Relaxed surfaces of CuBeSi3As5 (P1)

Miller indices refer to the conventional cell with roughly a = 6.6 Å, b = 6.6 Å, c = 5.4 Å, alpha = 65.9°, beta = 65.8°, gamma = 80.4°. A slab's termination, or an adsorbate's site, needn't be the most stable one. Unless it was free, the lattice is the bulk crystal's, which may come from another functional.

A (3-10) slab (30 As, 6 Be, 6 Cu and 18 Si atoms), relaxed in r2SCAN with the first 20 atoms held:
60
Lattice="5.4261 0 0 0.0035 19.137 0 0 0 23.8282" pbc="T T F"
Si 5.374 0.013 10.942
As 4.023 1.979 10.949
As 3.971 5.729 10.897
Be 0.011 11.508 10.948
Cu 5.423 3.869 10.967
Si 5.293 7.668 10.953
As 4.102 9.686 10.983
As 4.079 13.356 10.971
Si 5.419 15.354 11.013
As 4.01 17.242 11.018
As 1.26 11.48 12.81
Si 2.703 1.969 12.926
As 1.295 3.857 12.932
Si 2.663 5.765 12.855
As 1.311 7.731 12.863
Cu 2.711 9.621 12.88
Si 2.582 13.42 12.867
As 1.39 15.438 12.897
Be 2.726 17.259 12.861
As 1.367 19.107 12.885
As 4.028 17.463 6.608
As 3.795 9.54 6.893
As 3.751 13.558 6.979
As 4.029 1.916 7.122
As 3.991 5.701 7.09
Cu 4.905 11.561 7.549
Si 4.969 7.709 7.629
Be 5.081 19.114 7.589
Si 4.7 15.599 7.662
Si 5.084 3.815 7.977
Cu 3.008 17.136 8.825
Si 2.639 1.829 9.009
Be 2.725 5.845 9.039
Si 2.771 9.684 9.022
Si 2.618 13.405 8.98
As 1.356 18.995 8.991
As 1.569 3.931 9.15
As 1.383 7.66 9.094
As 1.26 11.499 9.064
As 1.276 15.423 9.053
As 4.064 17.121 14.713
Si 5.315 0.047 14.846
As 4.059 5.685 14.793
Si 5.375 7.701 14.846
As 4.028 9.615 14.816
Si 5.384 11.523 14.801
As 4.052 13.562 14.763
As 4.081 2.055 14.855
Be 0.099 3.846 14.862
Cu 0.357 15.324 15.075
Be 2.321 9.691 16.134
Si 2.13 13.585 16.147
Cu 2.172 1.98 16.226
Si 2.211 17.18 16.161
Si 2.182 5.722 16.285
As 1.247 7.804 16.797
As 1.17 11.551 16.801
As 1.09 19.102 16.838
As 1.061 3.928 16.969
As 1.369 15.379 17.349

A (011) slab (15 As, 3 Be, 3 Cu and 9 Si atoms), relaxed in r2SCAN with the first 10 atoms held:
30
Lattice="6.6223 0 0 -1.136 6.5437 0 0 0 27.1735" pbc="T T F"
Cu 1.086 4.681 11.655
As 3.325 3.967 11.815
Si 3.277 1.737 12.55
As 5.553 1.014 12.828
Si 4.434 5.236 13.461
As -0.006 4.411 13.721
Be -0.008 2.266 14.43
As 2.126 1.598 14.601
Si 1.029 5.879 15.226
As 3.258 5.054 15.519
As 1.437 5.821 7.102
Cu -0.667 6.345 7.722
As 3.455 2.896 8.011
Si 1.451 3.895 8.426
Si 3.264 0.71 8.854
As 4.274 6.338 9.218
Be 4.308 4.143 9.786
As -0.166 3.463 10.007
Si -0.048 1.204 10.669
As 2.17 0.381 10.944
As 5.477 2.11 16.303
Cu 3.21 2.833 16.473
Si 4.349 6.474 17.11
As -0.038 5.584 17.345
Si -0.203 3.264 18.1
Be 2.479 0.321 18.459
As 1.919 2.405 18.514
Si 3.567 3.885 18.89
As 3.319 6.214 19.182
As 5.331 3.074 20.066

A (032) slab (30 As, 6 Be, 6 Cu and 18 Si atoms), relaxed in r2SCAN with the first 20 atoms held:
60
Lattice="6.6223 0 0 2.1268 15.6394 0 0 0 23.8495" pbc="T T F"
Si 4.434 3.134 10.949
As 2.189 8.659 10.922
As 6.521 11.74 10.945
Si 4.292 12.614 10.907
Be 6.615 0.011 11.005
As 6.616 2.269 10.956
As 4.417 5.54 11.024
Si 2.141 6.311 10.971
Cu 6.573 9.389 10.978
As 4.252 14.961 10.973
Si 1.029 3.231 12.825
As 7.675 14.915 12.84
Cu 3.31 0.005 12.896
As 3.258 2.356 12.863
As 0.99 5.578 12.891
Be 5.479 6.267 12.923
As 5.48 8.525 12.874
Si 3.298 9.39 12.867
As 3.281 11.796 12.943
Si 7.627 12.567 12.889
As 6.476 2.573 6.575
As 4.461 15.185 6.934
As 4.393 5.492 7.03
As 2.226 8.741 6.989
As 6.685 11.832 7.045
Si 0.365 0.642 7.596
Be 4.657 3.262 7.574
Cu 4.65 12.931 7.59
Si 2.422 6.559 7.667
Si 6.864 9.647 7.795
Cu 0.904 2.85 8.791
Si 3.3 0.015 9.001
As 3.282 2.388 9.044
As 0.993 5.323 9.032
Si 5.415 6.317 8.973
As 3.252 11.692 9.001
Si 7.693 12.588 9.011
As 5.301 8.653 9.104
Be 3.201 9.415 9.055
As 7.715 14.991 9.115
Si 6.569 9.53 14.74
As 6.623 2.403 14.806
Si 4.365 3.234 14.798
As 4.321 5.582 14.755
As 2.157 8.593 14.789
As 6.502 11.863 14.841
As 4.229 14.668 14.784
Si 8.695 15.597 14.847
Be 4.304 12.386 14.924
Cu 1.888 6.185 15.078
Si 3.573 0.239 15.996
Si 6.061 6.341 16.142
Be 1.315 3.434 16.271
Si 3.615 9.781 16.26
Cu 8.151 12.748 16.259
As 3.288 2.444 16.715
As 5.687 8.661 16.781
As 7.683 15.022 16.839
As 3.528 11.835 17.074
As 1.132 5.392 17.262

A (-111) slab (20 As, 4 Be, 4 Cu and 12 Si atoms), relaxed in r2SCAN with the first 20 atoms held:
40
Lattice="6.6415 0 0 -3.2911 9.5668 0 0 0 24.4017" pbc="T T F"
As 1.181 9.551 10.197
As 1.131 1.944 10.263
As 4.562 3.882 10.275
As 1.056 5.725 10.279
As -2.109 7.582 10.275
Si 2.283 0.008 11.047
Si 2.325 3.888 10.99
Si 2.242 7.613 11.013
Cu 5.559 1.89 11.055
Be -1.057 5.708 11.078
As -1.036 5.711 13.324
As 2.344 0.042 13.402
As 5.48 1.885 13.406
As 2.315 3.742 13.402
As 2.264 7.671 13.39
Si 0.108 0.048 14.117
Si 0.025 3.773 14.14
Be 3.367 1.868 14.205
Si 3.416 5.735 14.174
Cu 0.05 7.616 14.181
As 3.606 2.401 6.802
As 0.363 0.347 6.903
As 3.812 6.151 6.871
Be 4.829 0.646 7.38
As 0.379 4.241 7.451
Si 1.496 2.165 7.876
Si 4.651 4.208 7.927
Si -1.901 8.039 7.939
Cu 1.656 6.156 8.006
As 0.55 8.33 7.987
As 3.202 1.721 16.465
As 0.135 3.673 16.505
As 3.347 5.636 16.532
As 3.364 9.425 16.48
Si 0.992 9.275 16.573
As -0.063 7.298 16.672
Cu 4.481 3.623 16.769
Be -2.226 7.507 16.764
Si 1.084 1.761 17.641
Si 1.221 5.492 17.634

A (111) slab (30 As, 6 Be, 6 Cu and 18 Si atoms), relaxed in r2SCAN with the first 24 atoms held:
60
Lattice="8.5759 0 0 -0.0306 10.1178 0 0 0 27.8787" pbc="T T F"
As 0.866 3.65 11.65
As 5.138 8.709 11.65
Cu 4.3 0.758 11.93
Cu -0.003 5.817 11.93
As 5.963 2.276 12.614
As 1.659 7.335 12.614
Be 5.172 4.378 12.861
Be 0.869 9.437 12.861
As 2.552 0.697 13.507
As 6.824 5.756 13.507
Si 1.758 2.897 13.729
Si 6.031 7.956 13.729
As 3.522 4.318 14.378
As 7.795 9.377 14.378
Si 6.9 1.407 14.578
Si 2.596 6.466 14.578
As 0.044 2.884 15.414
As 4.317 7.943 15.414
Si 3.408 0.033 15.598
Si 7.681 5.092 15.598
As 5.167 1.501 16.229
As 0.864 6.56 16.229
Cu 4.299 3.669 16.51
Cu -0.005 8.728 16.51
As 0.064 0.187 7.187
Cu 0.185 2.442 7.852
As 1.521 4.318 7.99
As 6.253 9.539 7.975
Cu 4.941 7.414 8.072
Be 5.307 1.274 8.72
Be 1.076 6.321 8.735
As 6.713 3.015 8.891
Si 5.832 5.391 8.935
As 2.666 7.883 8.864
Si 1.508 10.052 9.051
As 3.38 1.357 9.742
As 7.761 6.473 9.849
Si 2.545 3.562 9.93
Si 6.904 8.645 10.039
As 4.328 4.988 10.83
As 0.004 10.1 10.914
Si 7.67 2.227 10.982
Si 3.399 7.203 11.022
As 1.651 0.204 17.071
As 5.962 5.221 17.154
Be 0.742 2.22 17.458
Be 5.173 7.299 17.453
As 2.404 3.604 17.965
As 6.73 8.809 18.142
Si 1.829 5.83 18.31
Si 6.03 0.905 18.385
Si 2.421 9.292 18.984
As 7.818 2.254 19.146
As 3.576 7.226 19.053
Si 0.148 8.247 19.086
Si 6.917 4.478 19.153
Si 3.955 3.018 19.5
As 0.152 6.006 19.948
As 4.221 0.728 20.03
As 5.145 4.554 20.696

A (322) slab (30 As, 6 Be, 6 Cu and 18 Si atoms), relaxed in r2SCAN with the first 20 atoms held:
60
Lattice="6.6415 0 0 2.2538 15.635 0 0 0 23.842" pbc="T T F"
Si 0.018 0.038 10.949
As 6.72 2.393 10.906
Si 4.484 3.108 10.897
As 2.204 8.634 10.93
As 4.474 5.52 11.032
Si 2.183 6.258 10.998
Cu 6.632 9.426 10.981
As 6.553 11.778 10.976
Be 4.44 12.577 10.989
As 4.461 14.823 10.977
As 3.289 2.388 12.843
As 3.417 11.782 12.819
Si 7.823 12.497 12.81
Si 3.268 0.012 12.912
Cu 1.076 3.181 12.895
As 0.997 5.532 12.889
Be 5.525 6.331 12.902
As 5.546 8.577 12.89
Si 3.357 9.427 12.862
As 7.812 14.91 12.945
As 4.417 14.827 6.455
As 4.684 5.448 6.933
As 6.866 2.39 6.959
As 2.117 8.725 7.032
As 6.775 11.858 7.082
Cu 2.662 6.508 7.556
Si 4.904 3.294 7.745
Be 6.894 9.685 7.669
Si 0.619 0.236 7.809
Si 4.855 13.008 7.778
Cu 5.219 15.405 8.763
Si 3.317 9.304 8.879
As 3.226 2.271 9.035
Be 1.09 3.211 8.998
As 1.144 5.466 9.037
Si 5.54 6.261 8.957
As 5.557 8.628 9.024
As 7.719 14.912 9.038
Si 7.778 12.525 9.089
As 3.396 11.771 9.183
As 6.538 2.239 14.725
As 4.509 5.602 14.745
Si 4.423 3.246 14.77
Si 2.237 6.283 14.772
As 6.57 11.792 14.752
As 4.295 14.793 14.758
Be 6.57 0.038 14.855
As 2.248 8.707 14.867
Si 6.571 9.381 14.875
Cu 4.056 12.375 15.061
Si 3.69 0.155 16.015
Si 1.397 3.384 15.958
Si 8.306 12.623 16.159
Cu 5.943 6.538 16.329
Be 3.623 9.817 16.301
As 3.397 2.393 16.755
As 1.348 5.511 16.817
As 5.496 8.762 16.802
As 7.907 14.875 16.818
As 3.36 11.741 17.32

A (10-2) slab (30 As, 6 Be, 6 Cu and 18 Si atoms), relaxed in r2SCAN with the first 20 atoms held:
60
Lattice="6.6404 0 0 2.2554 15.6376 0 0 0 23.8601" pbc="T T F"
Si 2.214 6.327 10.897
As 4.443 10.142 10.917
As 2.286 13.39 10.937
As 4.512 0.757 10.96
Si 4.456 3.161 10.961
As 2.199 3.934 10.986
Si 6.656 9.334 10.97
Cu 4.469 12.495 10.996
Be 2.289 15.631 11.007
As 6.611 6.988 11.05
As 1.103 0.751 12.831
Si 7.77 12.573 12.81
Cu 1.129 3.104 12.909
As 5.586 3.998 12.85
Be 5.589 6.239 12.92
As 3.427 7.004 12.874
Si 3.371 9.407 12.874
As 7.755 10.18 12.9
Si 5.571 15.58 12.883
As 5.527 13.235 12.963
As 6.715 7.1 6.47
As 2.057 3.883 6.991
As 2.218 13.081 6.986
As 4.428 0.99 7.072
As 4.34 10.016 7.096
Cu 8.579 15.358 7.539
Be 4.049 3.072 7.642
Si 1.654 6.06 7.785
Si 6.257 8.89 7.83
Si 4.219 12.218 7.76
Cu 5.903 6.53 8.788
Si 3.33 0.191 8.908
Si 1.108 3.109 8.99
As 5.547 4.036 9.004
As 3.386 7.106 9.005
Si 7.834 12.566 9.014
As 1.047 0.751 9.132
Be 3.344 9.347 9.09
As 7.844 10.121 9.113
As 5.63 13.406 9.122
As 6.749 7.189 14.701
Si 4.448 3.154 14.766
As 2.205 3.831 14.847
Si 2.256 6.153 14.812
As 4.57 10.232 14.758
As 2.323 13.206 14.78
Si 0.058 0.02 14.853
As 4.387 0.732 14.861
Be 4.522 12.535 14.898
Cu 7.073 9.6 15.136
Si 2.888 9.251 16.038
Si 5.319 6.025 16.057
Be 0.778 2.91 16.196
Si 7.369 12.072 16.212
Cu 5.201 15.179 16.305
As 1.034 0.807 16.772
As 5.475 3.838 16.802
As 3.295 7.014 16.786
As 5.428 12.942 16.938
As 7.931 10.167 17.397

A (1-10) slab (30 As, 6 Be, 6 Cu and 18 Si atoms), relaxed in r2SCAN with the first 24 atoms held:
60
Lattice="8.5393 0 0 -0.0009 10.8523 0 0 0 27.0365" pbc="T T F"
As 8.478 1.35 11.358
Cu 4.283 2.717 11.391
As 8.477 6.776 11.358
Cu 4.283 8.144 11.391
As 5.977 4.169 12.161
As 5.977 9.595 12.161
Si 1.707 0.011 12.291
Si 1.706 5.437 12.291
As 3.392 1.419 13.142
Si 7.686 2.847 13.081
As 3.392 6.845 13.142
Si 7.685 8.273 13.081
Si 5.132 0.052 13.928
Si 5.132 5.478 13.928
As 0.937 4.039 14.012
As 0.937 9.465 14.012
As 6.886 1.403 14.816
Be 2.581 2.703 14.797
As 6.886 6.829 14.816
Be 2.581 8.13 14.797
As 4.223 4.062 15.646
As 4.222 9.488 15.646
Cu 0.029 0.003 15.679
Cu 0.028 5.429 15.679
As 3.67 3.608 7.338
As 1.724 7.121 7.732
As 2.015 1.794 7.787
Cu 0.027 5.62 7.858
Si 3.554 10.582 8.686
Si 3.093 5.498 8.777
As 7.495 9.557 8.793
As 7.445 3.963 8.917
Si 5.29 3.029 8.963
Si 5.288 8.715 9.074
Si 0.825 2.74 9.62
As 5.087 6.496 9.605
Si 0.705 8.184 9.586
As 5.128 1.006 9.886
Be 6.854 5.422 10.538
As 2.463 9.491 10.538
As 2.495 4.102 10.591
Be 6.949 10.813 10.557
As 1.736 1.429 16.418
As 1.779 6.896 16.397
Si 5.892 2.623 16.581
Si 6.025 8.178 16.579
As 7.567 4.022 17.398
Si 3.446 5.572 17.386
Si 3.391 0.068 17.482
As 7.802 9.463 17.454
Si 1.088 3.17 17.788
As 5.333 6.736 18.318
Si 1.083 8.094 18.306
As 5.071 1.412 18.44
Be 6.102 10.345 18.472
Be 7.325 5.77 18.599
Cu 4.387 8.73 18.986
As 2.259 4.584 19.258
As 2.393 9.836 19.312
As 0.53 6.343 19.828
